Relaxed crystal structures

Hf4TiN4 (I4/m), relaxed in PBEsol:
{"group": "I4/m", "cell": {"a": 6.974, "c": 4.524}, "sites": [["Hf", "8h", 0.195, 0.3939, 0], ["Ti", "2a", 0, 0, 0], ["N", "8h", 0.0977, 0.7033, 0]]}

Hf4MoN4 (I4/m), relaxed in r2SCAN:
{"group": "I4/m", "cell": {"a": 7.006, "c": 4.521}, "sites": [["Hf", "8h", 0.2014, 0.3973, 0], ["Mo", "2a", 0, 0, 0], ["N", "8h", 0.1003, 0.6939, 0]]}
